Relaxed structures: P3121 GeO2(10-10) on P21/m ZrSe3(001)

3 cells of GeO2(10-10) on 4 of ZrSe3(001), with [0001] along [100]; the film is strained by +1.8% and −4.1% in the plane and +1.6% along its normal. The learned potential PET-MAD placed the film on the substrate, for up to three pairs of terminations. DFT then relaxed up to 6 Å on each side of the interface, with the rest of the substrate held and the rest of the film rigid, and the same atoms of each slab alone.

The interface (45 Ge, 90 O, 72 Se and 24 Zr atoms), relaxed in r2SCAN+rVV10:
231
Lattice="0 5.4177 0 -15.044 0 0 0 0 64" pbc="T T F"
Se -14.111 2.155 7.181
Se -10.35 2.155 7.181
Se -6.589 2.155 7.181
Se -2.828 2.155 7.181
Se -14.102 5.232 7.156
Se -10.341 5.232 7.156
Se -6.58 5.232 7.156
Se -2.819 5.232 7.156
Zr -12.226 0.978 8.801
Zr -8.465 0.978 8.801
Zr -4.704 0.978 8.801
Zr -0.943 0.978 8.801
Se -12.223 3.69 9.788
Se -8.462 3.69 9.788
Se -4.701 3.69 9.788
Se -0.94 3.69 9.788
Se -14.105 0.977 10.783
Se -10.344 0.977 10.783
Se -6.583 0.977 10.783
Se -2.822 0.977 10.783
Zr -14.104 3.688 11.77
Zr -10.343 3.688 11.77
Zr -6.582 3.688 11.77
Zr -2.821 3.688 11.77
Se -12.223 2.49 13.374
Se -8.462 2.49 13.374
Se -4.701 2.49 13.374
Se -0.94 2.49 13.374
Se -12.223 4.844 13.431
Se -8.462 4.844 13.431
Se -4.701 4.844 13.431
Se -0.94 4.844 13.431
Se -14.104 1.056 16.611
Se -10.343 1.056 16.611
Se -6.582 1.056 16.611
Se -2.821 1.056 16.611
Se -14.104 3.41 16.668
Se -10.343 3.41 16.668
Se -6.582 3.41 16.668
Se -2.821 3.41 16.668
Zr -12.223 2.211 18.272
Zr -8.462 2.211 18.272
Zr -4.701 2.211 18.272
Zr -0.94 2.211 18.272
Se -12.223 4.924 19.245
Se -8.462 4.924 19.245
Se -4.701 4.924 19.245
Se -0.94 4.924 19.245
Se -14.104 2.209 20.261
Se -10.343 2.209 20.261
Se -6.582 2.209 20.261
Se -2.821 2.209 20.261
Zr -14.104 4.922 21.233
Zr -10.343 4.922 21.233
Zr -6.582 4.922 21.233
Zr -2.821 4.922 21.233
Se -12.223 3.724 22.838
Se -8.462 3.724 22.838
Se -4.701 3.724 22.838
Se -0.94 3.724 22.838
Se -12.223 0.66 22.895
Se -8.462 0.66 22.895
Se -4.701 0.66 22.895
Se -0.94 0.66 22.895
Se -14.104 2.29 26.075
Se -10.343 2.29 26.075
Se -6.582 2.29 26.075
Se -2.821 2.29 26.075
Se -14.104 4.644 26.132
Se -10.343 4.644 26.132
Se -6.582 4.644 26.132
Se -2.821 4.644 26.132
Zr -12.223 3.445 27.736
Zr -8.462 3.445 27.736
Zr -4.701 3.445 27.736
Zr -0.94 3.445 27.736
Se -8.537 0.745 28.631
Se -12.232 0.729 28.657
Se -4.699 0.719 28.724
Se -0.88 0.749 28.654
Se -14.103 3.445 29.717
Se -10.345 3.446 29.708
Se -6.539 3.419 29.787
Se -2.864 3.421 29.793
Zr -6.771 0.677 30.573
Zr -2.65 0.677 30.607
Zr -14.022 0.738 30.714
Zr -10.43 0.74 30.696
Se -12.215 2.026 32.185
Se -4.723 1.255 32.342
Se -8.488 1.883 32.27
Se -0.924 1.889 32.308
Se -8.462 4.96 32.306
Se -0.944 4.961 32.324
Se -12.209 5.037 32.413
Se -4.722 4.795 33.81
O -12.018 2.547 34.541
O -2.751 1.575 35.084
O -8.133 3.449 35.147
O -10.459 0.298 35.284
O -0.894 3.911 35.309
O -7.658 0.638 35.367
O -13.148 5.416 35.352
Ge -4.211 0.759 35.684
Ge -11.943 1.293 35.673
Ge -8.97 4.947 35.746
O -5.396 2.099 35.79
Ge -7.17 2.191 35.965
Ge -1.51 2.405 36.048
Ge -14.704 5.019 36.037
O -0.29 1.205 36.367
O -4.12 5.024 37.037
O -12.086 2.046 37.346
O -14.325 3.998 37.375
O -9.235 4.605 37.423
O -2.448 2.663 37.492
O -7.427 2.346 37.686
Ge -12.845 3.446 38.116
Ge -3.194 4.062 38.227
Ge -8.053 3.818 38.401
O -11.775 4.782 38.549
O -6.731 4.931 38.622
O -1.865 5.116 38.625
O -13.687 3.149 39.623
O -3.928 3.24 39.613
O -8.847 3.317 39.84
O -14.539 0.472 39.903
O -9.574 0.54 39.854
O -4.501 0.481 39.89
Ge -11.216 5.37 40.111
Ge -6.146 5.405 40.182
Ge -1.133 5.406 40.168
Ge -13.681 1.794 40.658
Ge -8.667 1.794 40.658
Ge -3.652 1.794 40.658
O -12.033 1.309 40.909
O -7.018 1.309 40.909
O -2.003 1.309 40.909
O -11.312 4.021 41.215
O -6.297 4.021 41.215
O -1.282 4.021 41.215
O -14.32 2.225 42.218
O -9.305 2.225 42.218
O -4.291 2.225 42.218
Ge -10.32 3.599 42.577
Ge -5.305 3.599 42.577
Ge -0.29 3.599 42.577
O -14.31 4.966 42.933
O -9.296 4.966 42.933
O -4.281 4.966 42.933
O -11.313 3.18 43.938
O -6.299 3.18 43.938
O -1.284 3.18 43.938
O -12.033 0.474 44.24
O -7.018 0.474 44.24
O -2.003 0.474 44.24
Ge -13.68 5.406 44.494
Ge -8.665 5.406 44.494
Ge -3.651 5.406 44.494
Ge -11.174 1.794 44.993
Ge -6.159 1.794 44.993
Ge -1.145 1.794 44.993
O -14.54 1.309 45.244
O -9.525 1.309 45.244
O -4.511 1.309 45.244
O -13.819 4.021 45.55
O -8.804 4.021 45.55
O -3.79 4.021 45.55
O -11.813 2.225 46.553
O -6.798 2.225 46.553
O -1.783 2.225 46.553
Ge -12.827 3.599 46.912
Ge -7.812 3.599 46.912
Ge -2.798 3.599 46.912
O -11.803 4.966 47.268
O -6.788 4.966 47.268
O -1.774 4.966 47.268
O -13.821 3.18 48.274
O -8.806 3.18 48.274
O -3.792 3.18 48.274
O -14.54 0.474 48.576
O -9.525 0.474 48.576
O -4.51 0.474 48.576
Ge -11.173 5.406 48.829
Ge -6.158 5.406 48.829
Ge -1.143 5.406 48.829
Ge -13.681 1.794 49.328
Ge -8.667 1.794 49.328
Ge -3.652 1.794 49.328
O -12.033 1.309 49.579
O -7.018 1.309 49.579
O -2.003 1.309 49.579
O -11.312 4.021 49.886
O -6.297 4.021 49.886
O -1.282 4.021 49.886
O -14.314 2.227 50.889
O -9.3 2.227 50.889
O -4.285 2.227 50.889
Ge -10.347 3.571 51.254
Ge -5.332 3.571 51.254
Ge -0.318 3.571 51.254
O -14.364 4.941 51.688
O -9.35 4.941 51.688
O -4.335 4.941 51.688
O -11.431 3.12 52.538
O -6.416 3.12 52.538
O -1.402 3.12 52.538
O -12.091 0.411 53.173
O -7.076 0.411 53.173
O -2.061 0.411 53.173
Ge -13.781 5.409 53.255
Ge -8.767 5.409 53.255
Ge -3.752 5.409 53.255
Ge -11.255 1.845 53.715
Ge -6.24 1.845 53.715
Ge -1.226 1.845 53.715
O -14.613 1.363 53.923
O -9.599 1.363 53.923
O -4.584 1.363 53.923
O -13.898 4.036 54.341
O -8.883 4.036 54.341
O -3.868 4.036 54.341
O -11.813 2.407 55.265
O -6.798 2.407 55.265
O -1.784 2.407 55.265
Ge -12.74 3.823 55.648
Ge -7.726 3.823 55.648
Ge -2.711 3.823 55.648
O -12.544 4.795 56.927
O -7.529 4.795 56.927
O -2.514 4.795 56.927

The strained slab of P3121 GeO2(10-10) alone (45 Ge and 90 O atoms), relaxed in r2SCAN+rVV10:
135
Lattice="0 5.4177 0 -15.044 0 0 0 0 35.84" pbc="T T F"
O -9.787 5.413 6.519
Ge -10.732 1.319 7.048
O -7.721 2.848 6.968
O -10.383 2.95 7.064
O -12.362 0.766 7.206
O -2.675 0.865 7.233
Ge -8.758 4.224 7.434
O -7.375 5.411 7.564
O -14.989 1.598 7.94
Ge -7.023 1.62 8.037
O -5.264 1.683 7.985
Ge -1.627 1.929 8.164
O -1.871 3.608 8.418
Ge -3.948 0.691 8.486
Ge -13.501 0.946 8.55
O -9.25 4.248 9.125
O -13.922 4.741 9.054
O -4.268 4.564 9.183
O -12.656 2.141 9.534
O -2.847 1.69 9.608
O -7.433 2.12 9.681
Ge -2.945 3.65 9.984
Ge -13.078 3.728 10.206
Ge -8.059 3.664 10.252
O -11.738 4.792 10.558
O -1.738 4.818 10.572
O -6.835 4.866 10.56
O -3.745 3.19 11.535
O -13.926 3.259 11.652
O -8.899 3.264 11.715
O -14.597 0.532 11.778
O -9.568 0.517 11.785
O -4.563 0.499 11.82
Ge -11.18 5.376 12.106
Ge -6.189 5.377 12.093
Ge -1.191 5.373 12.101
Ge -13.701 1.783 12.6
Ge -8.687 1.783 12.6
Ge -3.672 1.783 12.6
O -12.053 1.297 12.852
O -7.038 1.297 12.852
O -2.023 1.297 12.852
O -11.332 4.01 13.158
O -6.317 4.01 13.158
O -1.302 4.01 13.158
O -14.34 2.214 14.16
O -9.325 2.214 14.16
O -4.311 2.214 14.16
Ge -10.34 3.588 14.52
Ge -5.325 3.588 14.52
Ge -0.31 3.588 14.52
O -14.33 4.955 14.875
O -9.316 4.955 14.875
O -4.301 4.955 14.875
O -11.334 3.169 15.881
O -6.319 3.169 15.881
O -1.304 3.169 15.881
O -12.053 0.463 16.183
O -7.038 0.463 16.183
O -2.023 0.463 16.183
Ge -13.7 5.395 16.437
Ge -8.685 5.395 16.437
Ge -3.671 5.395 16.437
Ge -11.194 1.783 16.936
Ge -6.179 1.783 16.936
Ge -1.165 1.783 16.936
O -14.56 1.297 17.187
O -9.545 1.297 17.187
O -4.531 1.297 17.187
O -13.839 4.01 17.493
O -8.824 4.01 17.493
O -3.81 4.01 17.493
O -11.833 2.214 18.495
O -6.818 2.214 18.495
O -1.803 2.214 18.495
Ge -12.847 3.588 18.855
Ge -7.832 3.588 18.855
Ge -2.818 3.588 18.855
O -11.823 4.955 19.21
O -6.808 4.955 19.21
O -1.794 4.955 19.21
O -13.841 3.169 20.216
O -8.826 3.169 20.216
O -3.812 3.169 20.216
O -14.56 0.463 20.518
O -9.545 0.463 20.518
O -4.53 0.463 20.518
Ge -11.193 5.395 20.772
Ge -6.178 5.395 20.772
Ge -1.163 5.395 20.772
Ge -13.701 1.783 21.271
Ge -8.687 1.783 21.271
Ge -3.672 1.783 21.271
O -12.053 1.297 21.522
O -7.038 1.297 21.522
O -2.023 1.297 21.522
O -11.332 4.01 21.828
O -6.317 4.01 21.828
O -1.302 4.01 21.828
O -14.335 2.216 22.832
O -9.32 2.216 22.832
O -4.305 2.216 22.832
Ge -10.367 3.56 23.197
Ge -5.352 3.56 23.197
Ge -0.338 3.56 23.197
O -14.384 4.929 23.63
O -9.37 4.929 23.63
O -4.355 4.929 23.63
O -11.451 3.108 24.48
O -6.436 3.108 24.48
O -1.422 3.108 24.48
O -12.111 0.4 25.116
O -7.096 0.4 25.116
O -2.081 0.4 25.116
Ge -13.801 5.398 25.198
Ge -8.787 5.398 25.198
Ge -3.772 5.398 25.198
Ge -11.275 1.834 25.657
Ge -6.26 1.834 25.657
Ge -1.246 1.834 25.657
O -14.633 1.352 25.866
O -9.619 1.352 25.866
O -4.604 1.352 25.866
O -13.918 4.024 26.284
O -8.903 4.024 26.284
O -3.888 4.024 26.284
O -11.833 2.396 27.208
O -6.818 2.396 27.208
O -1.804 2.396 27.208
Ge -12.76 3.812 27.59
Ge -7.745 3.812 27.59
Ge -2.731 3.812 27.59
O -12.564 4.783 28.87
O -7.549 4.783 28.87
O -2.534 4.783 28.87

The interface (45 Ge, 90 O, 72 Se and 24 Zr atoms), relaxed in r2SCAN+rVV10:
231
Lattice="0 5.4177 0 -15.044 0 0 0 0 61.44" pbc="T T F"
Se -14.111 2.155 6.708
Se -10.35 2.155 6.708
Se -6.589 2.155 6.708
Se -2.828 2.155 6.708
Se -14.102 5.232 6.684
Se -10.341 5.232 6.684
Se -6.58 5.232 6.684
Se -2.819 5.232 6.684
Zr -12.226 0.978 8.329
Zr -8.465 0.978 8.329
Zr -4.704 0.978 8.329
Zr -0.943 0.978 8.329
Se -12.223 3.69 9.316
Se -8.462 3.69 9.316
Se -4.701 3.69 9.316
Se -0.94 3.69 9.316
Se -14.105 0.977 10.311
Se -10.344 0.977 10.311
Se -6.583 0.977 10.311
Se -2.822 0.977 10.311
Zr -14.104 3.688 11.297
Zr -10.343 3.688 11.297
Zr -6.582 3.688 11.297
Zr -2.821 3.688 11.297
Se -12.223 2.49 12.902
Se -8.462 2.49 12.902
Se -4.701 2.49 12.902
Se -0.94 2.49 12.902
Se -12.223 4.844 12.959
Se -8.462 4.844 12.959
Se -4.701 4.844 12.959
Se -0.94 4.844 12.959
Se -14.104 1.056 16.139
Se -10.343 1.056 16.139
Se -6.582 1.056 16.139
Se -2.821 1.056 16.139
Se -14.104 3.41 16.196
Se -10.343 3.41 16.196
Se -6.582 3.41 16.196
Se -2.821 3.41 16.196
Zr -12.223 2.211 17.8
Zr -8.462 2.211 17.8
Zr -4.701 2.211 17.8
Zr -0.94 2.211 17.8
Se -12.223 4.924 18.773
Se -8.462 4.924 18.773
Se -4.701 4.924 18.773
Se -0.94 4.924 18.773
Se -14.104 2.209 19.789
Se -10.343 2.209 19.789
Se -6.582 2.209 19.789
Se -2.821 2.209 19.789
Zr -14.104 4.922 20.762
Zr -10.343 4.922 20.762
Zr -6.582 4.922 20.762
Zr -2.821 4.922 20.762
Se -12.223 0.66 22.423
Se -8.462 0.66 22.423
Se -4.701 0.66 22.423
Se -0.94 0.66 22.423
Se -12.223 3.724 22.366
Se -8.462 3.724 22.366
Se -4.701 3.724 22.366
Se -0.94 3.724 22.366
Se -14.104 2.29 25.603
Se -10.343 2.29 25.603
Se -6.582 2.29 25.603
Se -2.821 2.29 25.603
Se -14.104 4.644 25.66
Se -10.343 4.644 25.66
Se -6.582 4.644 25.66
Se -2.821 4.644 25.66
Zr -12.223 3.445 27.264
Zr -8.462 3.445 27.264
Zr -4.701 3.445 27.264
Zr -0.94 3.445 27.264
Se -12.211 0.742 28.221
Se -8.451 0.743 28.25
Se -0.953 0.738 28.221
Se -4.71 0.737 28.25
Se -14.104 3.448 29.236
Se -10.34 3.449 29.25
Se -6.581 3.446 29.263
Se -2.823 3.445 29.251
Zr -14.105 0.742 30.188
Zr -10.344 0.748 30.223
Zr -2.819 0.735 30.226
Zr -6.58 0.741 30.254
Se -12.247 1.91 31.839
Se -0.931 1.926 31.806
Se -12.23 4.976 31.8
Se -0.915 4.992 31.84
Se -8.469 1.898 31.916
Se -4.683 1.929 31.862
Se -8.482 4.965 31.85
Se -4.695 4.995 31.91
O -6.982 3.532 34.723
O -11.319 0.794 34.82
O -6.346 0.817 34.763
O -1.367 0.813 34.82
O -11.99 3.523 34.76
O -2.025 3.535 34.764
Ge -7.156 2.08 35.646
Ge -12.159 2.059 35.664
Ge -2.182 2.079 35.686
Ge -6.264 4.767 35.703
Ge -1.282 4.755 35.748
Ge -11.273 4.742 35.761
O -13.808 1.611 35.981
O -8.797 1.625 35.993
O -3.819 1.627 36.043
O -14.687 4.399 36.182
O -9.641 4.389 36.217
O -4.64 4.4 36.181
Ge -13.842 0.216 37.072
Ge -8.803 0.228 37.081
Ge -3.821 0.208 37.105
O -11.468 2.476 37.229
O -6.456 2.477 37.215
O -1.441 2.493 37.228
O -12.19 5.103 37.245
O -7.148 5.117 37.213
O -2.163 5.113 37.257
O -4.529 0.741 38.59
O -14.546 0.753 38.559
O -9.511 0.757 38.571
Ge -10.614 2.124 38.686
Ge -5.61 2.128 38.678
Ge -0.591 2.128 38.683
O -14.654 3.528 39.016
O -9.643 3.53 39.018
O -4.622 3.523 39.013
O -11.684 1.78 40.022
O -6.669 1.78 40.022
O -1.654 1.78 40.022
O -12.403 4.491 40.324
O -7.388 4.491 40.324
O -2.373 4.491 40.324
Ge -14.05 4.005 40.578
Ge -9.036 4.005 40.578
Ge -4.021 4.005 40.578
Ge -11.544 0.393 41.076
Ge -6.529 0.393 41.076
Ge -1.515 0.393 41.076
O -14.91 5.326 41.328
O -9.895 5.326 41.328
O -4.881 5.326 41.328
O -14.189 2.62 41.634
O -9.174 2.62 41.634
O -4.16 2.62 41.634
O -12.183 0.825 42.636
O -7.168 0.825 42.636
O -2.153 0.825 42.636
Ge -13.197 2.198 42.996
Ge -8.182 2.198 42.996
Ge -3.168 2.198 42.996
O -12.173 3.565 43.351
O -7.159 3.565 43.351
O -2.144 3.565 43.351
O -14.191 1.78 44.357
O -9.176 1.78 44.357
O -4.162 1.78 44.357
O -14.91 4.491 44.659
O -9.895 4.491 44.659
O -4.881 4.491 44.659
Ge -11.543 4.005 44.913
Ge -6.528 4.005 44.913
Ge -1.514 4.005 44.913
Ge -14.051 0.393 45.411
Ge -9.037 0.393 45.411
Ge -4.022 0.393 45.411
O -12.403 5.326 45.663
O -7.388 5.326 45.663
O -2.373 5.326 45.663
O -11.682 2.62 45.969
O -6.667 2.62 45.969
O -1.652 2.62 45.969
O -14.69 0.825 46.971
O -9.675 0.825 46.971
O -4.661 0.825 46.971
Ge -10.69 2.198 47.331
Ge -5.675 2.198 47.331
Ge -0.66 2.198 47.331
O -14.68 3.565 47.687
O -9.666 3.565 47.687
O -4.651 3.565 47.687
O -11.684 1.78 48.692
O -6.669 1.78 48.692
O -1.654 1.78 48.692
O -12.403 4.491 48.994
O -7.388 4.491 48.994
O -2.373 4.491 48.994
Ge -14.05 4.005 49.248
Ge -9.036 4.005 49.248
Ge -4.021 4.005 49.248
Ge -11.543 0.415 49.751
Ge -6.528 0.415 49.751
Ge -1.514 0.415 49.751
O -14.922 5.296 50.027
O -9.907 5.296 50.027
O -4.893 5.296 50.027
O -14.256 2.576 50.25
O -9.241 2.576 50.25
O -4.226 2.576 50.25
O -12.092 1.001 51.292
O -7.078 1.001 51.292
O -2.063 1.001 51.292
Ge -13.424 2.057 51.697
Ge -8.409 2.057 51.697
Ge -3.395 2.057 51.697
O -12.985 3.664 52.396
O -7.97 3.664 52.396
O -2.955 3.664 52.396
O -14.425 1.06 52.715
O -9.41 1.06 52.715
O -4.395 1.06 52.715
O -10.474 4.06 53.409
O -5.459 4.06 53.409
O -0.444 4.06 53.409
Ge -14.026 4.937 53.393
Ge -9.011 4.937 53.393
Ge -3.997 4.937 53.393
Ge -11.92 3.348 54.042
Ge -6.906 3.348 54.042
Ge -1.891 3.348 54.042
O -12.041 1.723 54.266
O -7.026 1.723 54.266
O -2.011 1.723 54.266
O -12.969 4.616 54.742
O -7.954 4.616 54.742
O -2.939 4.616 54.742

The strained slab of P3121 GeO2(10-10) alone (45 Ge and 90 O atoms), relaxed in r2SCAN+rVV10:
135
Lattice="0 5.4177 0 -15.044 0 0 0 0 33.6" pbc="T T F"
O -11.383 0.839 6.839
O -6.368 0.839 6.839
O -1.354 0.839 6.839
O -12.019 3.554 6.801
O -7.003 3.555 6.801
O -1.989 3.554 6.801
Ge -12.182 2.103 7.727
Ge -7.167 2.104 7.726
Ge -2.152 2.103 7.726
Ge -11.301 4.79 7.779
Ge -6.286 4.791 7.779
Ge -1.272 4.79 7.779
O -13.826 1.661 8.077
O -8.811 1.661 8.077
O -3.797 1.661 8.076
O -14.685 4.435 8.241
O -9.67 4.435 8.241
O -4.655 4.435 8.241
Ge -13.846 0.246 9.141
Ge -8.831 0.246 9.142
Ge -3.816 0.246 9.141
O -11.463 2.496 9.284
O -6.447 2.496 9.284
O -1.433 2.495 9.284
O -12.193 5.131 9.285
O -7.178 5.131 9.285
O -2.163 5.131 9.285
O -14.547 0.764 10.636
O -9.532 0.764 10.636
O -4.517 0.764 10.636
Ge -10.619 2.144 10.747
Ge -5.604 2.144 10.747
Ge -0.59 2.144 10.747
O -14.653 3.543 11.082
O -9.639 3.543 11.082
O -4.624 3.543 11.082
O -11.681 1.794 12.088
O -6.666 1.794 12.088
O -1.652 1.794 12.088
O -12.4 4.506 12.39
O -7.385 4.506 12.39
O -2.37 4.506 12.39
Ge -14.047 4.02 12.643
Ge -9.033 4.02 12.643
Ge -4.018 4.02 12.643
Ge -11.541 0.408 13.142
Ge -6.527 0.408 13.142
Ge -1.512 0.408 13.142
O -14.908 5.341 13.393
O -9.893 5.341 13.393
O -4.878 5.341 13.393
O -14.186 2.635 13.7
O -9.172 2.635 13.7
O -4.157 2.635 13.7
O -12.18 0.84 14.702
O -7.165 0.84 14.702
O -2.151 0.84 14.702
Ge -13.194 2.213 15.061
Ge -8.18 2.213 15.061
Ge -3.165 2.213 15.061
O -12.17 3.58 15.417
O -7.156 3.58 15.417
O -2.141 3.58 15.417
O -14.188 1.794 16.423
O -9.174 1.794 16.423
O -4.159 1.794 16.423
O -14.907 4.506 16.725
O -9.893 4.506 16.725
O -4.878 4.506 16.725
Ge -11.54 4.02 16.978
Ge -6.525 4.02 16.978
Ge -1.511 4.02 16.978
Ge -14.049 0.408 17.477
Ge -9.034 0.408 17.477
Ge -4.019 0.408 17.477
O -12.4 5.341 17.728
O -7.386 5.341 17.728
O -2.371 5.341 17.728
O -11.679 2.635 18.035
O -6.664 2.635 18.035
O -1.65 2.635 18.035
O -14.688 0.84 19.037
O -9.673 0.84 19.037
O -4.658 0.84 19.037
Ge -10.687 2.213 19.396
Ge -5.672 2.213 19.396
Ge -0.658 2.213 19.396
O -14.678 3.58 19.752
O -9.663 3.58 19.752
O -4.648 3.58 19.752
O -11.681 1.794 20.758
O -6.666 1.794 20.758
O -1.652 1.794 20.758
O -12.4 4.506 21.06
O -7.385 4.506 21.06
O -2.37 4.506 21.06
Ge -14.047 4.02 21.314
Ge -9.033 4.02 21.314
Ge -4.018 4.02 21.314
Ge -11.54 0.43 21.816
Ge -6.526 0.43 21.816
Ge -1.511 0.43 21.816
O -14.919 5.311 22.092
O -9.905 5.311 22.092
O -4.89 5.311 22.092
O -14.253 2.591 22.316
O -9.239 2.591 22.316
O -4.224 2.591 22.316
O -12.09 1.016 23.358
O -7.075 1.016 23.358
O -2.06 1.016 23.358
Ge -13.421 2.072 23.763
Ge -8.407 2.072 23.763
Ge -3.392 2.072 23.763
O -12.982 3.679 24.462
O -7.967 3.679 24.462
O -2.953 3.679 24.462
O -14.422 1.075 24.78
O -9.407 1.075 24.78
O -4.393 1.075 24.78
O -10.471 4.075 25.474
O -5.456 4.075 25.474
O -0.442 4.075 25.474
Ge -14.024 4.952 25.458
Ge -9.009 4.952 25.458
Ge -3.994 4.952 25.458
Ge -11.918 3.363 26.108
Ge -6.903 3.363 26.108
Ge -1.888 3.363 26.108
O -12.038 1.738 26.331
O -7.024 1.738 26.331
O -2.009 1.738 26.331
O -12.966 4.631 26.807
O -7.951 4.631 26.807
O -2.937 4.631 26.807
